Relaxed surfaces of Hf3CN (R3m)

Miller indices refer to the conventional cell with roughly a = 3.2 Å, c = 23.3 Å. A slab's termination, or an adsorbate's site, needn't be the most stable one. Unless it was free, the lattice is the bulk crystal's, which may come from another functional.

A (0001) slab (2 C, 6 Hf and 2 N atoms), relaxed in r2SCAN with the first 4 atoms held:
10
Lattice="3.2606 0 0 -1.6303 2.8238 0 0 0 27.9522" pbc="T T F"
C 0 0 11.397
Hf 1.63 0.941 12.649
Hf 0 1.883 15.303
N 0 0 16.53
Hf 0 0 7.531
N 1.63 0.941 8.72
Hf 0 1.883 10.07
Hf 1.63 0.941 17.873
C 0 1.883 19.225
Hf 0 0 20.412

A (01-15) slab (6 C, 18 Hf and 6 N atoms), relaxed in r2SCAN with the first 10 atoms held:
30
Lattice="3.2606 0 0 1.6303 9.1128 0 0 0 27.6553" pbc="T T F"
Hf 1.63 3.545 12.336
C 3.261 1.987 12.496
Hf 1.63 0.372 12.62
N 1.63 7.841 12.729
Hf 3.261 6.305 12.901
Hf 3.261 2.087 14.754
C 1.63 0.529 14.914
Hf 1.63 8.026 15.038
N 3.261 6.383 15.147
Hf 1.63 4.846 15.319
C 3.261 4.859 7.612
Hf 1.63 6.346 7.595
N 3.261 1.609 7.917
Hf 1.63 3.257 7.894
Hf 1.63 0.147 8.134
Hf 3.261 5.034 9.951
C 1.63 3.416 10.068
Hf 3.261 1.835 10.243
N 1.63 0.175 10.311
Hf 1.63 7.699 10.447
Hf 1.63 0.635 17.214
C 1.63 8.175 17.34
Hf 3.261 6.574 17.409
N 1.63 4.952 17.571
Hf 3.261 3.346 17.656
Hf 1.63 8.218 19.594
Hf 1.63 5.105 19.702
C 3.261 6.692 19.749
Hf 1.63 2.055 19.996
N 3.261 3.481 19.979

A (01-18) slab (6 C, 18 Hf and 6 N atoms), relaxed in r2SCAN with the first 10 atoms held:
30
Lattice="3.2606 0 0 0 10.8442 0 0 0 26.0259" pbc="T T F"
Hf 0 10.69 11.564
N 1.63 1.383 11.738
Hf 0 3.008 11.999
C 1.63 4.611 12.238
Hf 0 6.166 12.43
Hf 1.63 8.73 13.596
N 0 10.266 13.77
Hf 1.63 1.048 14.031
C 0 2.65 14.27
Hf 1.63 4.205 14.462
Hf 0 3.757 7.67
N 1.63 5.234 7.694
Hf 0 6.887 8.037
C 1.63 8.522 8.105
Hf 0 9.989 8.406
Hf 1.63 1.763 9.58
N 0 3.343 9.721
Hf 1.63 4.993 10.027
C 0 6.571 10.191
Hf 1.63 8.186 10.437
Hf 0 6.729 15.541
N 1.63 8.315 15.819
Hf 0 9.936 16.001
C 1.63 0.694 16.311
Hf 0 2.257 16.461
Hf 1.63 4.945 17.556
N 0 6.36 17.84
Hf 1.63 8 17.929
C 0 9.579 18.339
Hf 1.63 0.221 18.437

A (0 1 -1 11) slab (6 C, 18 Hf and 6 N atoms), relaxed in r2SCAN with the first 12 atoms held:
30
Lattice="3.2606 0 0 1.6303 12.9652 0 0 0 25.3435" pbc="T T F"
Hf 1.63 11.607 10.899
Hf 1.63 7.002 11.045
N 1.63 0.131 11.312
Hf 3.261 1.696 11.825
C 1.63 3.242 12.312
Hf 3.261 9.352 12.599
Hf 3.261 4.747 12.745
N 1.63 10.842 13.012
Hf 3.261 12.406 13.524
C 3.261 0.987 14.011
Hf 1.63 7.097 14.298
Hf 1.63 2.492 14.444
Hf 3.261 3.148 7.661
N 1.63 4.585 7.908
Hf 3.261 6.15 8.5
C 1.63 7.747 8.842
Hf 1.631 0.819 9.222
Hf 3.261 9.15 9.377
N 3.261 2.363 9.618
Hf 1.63 3.939 10.172
C 3.261 5.482 10.582
N 3.261 8.607 14.748
Hf 1.63 10.171 15.184
C 3.261 11.718 15.737
Hf 3.261 4.987 15.94
Hf 3.261 0.241 16.122
N 1.63 6.337 16.467
Hf 3.261 7.941 16.795
C 1.63 9.439 17.427
Hf 3.26 10.879 17.774
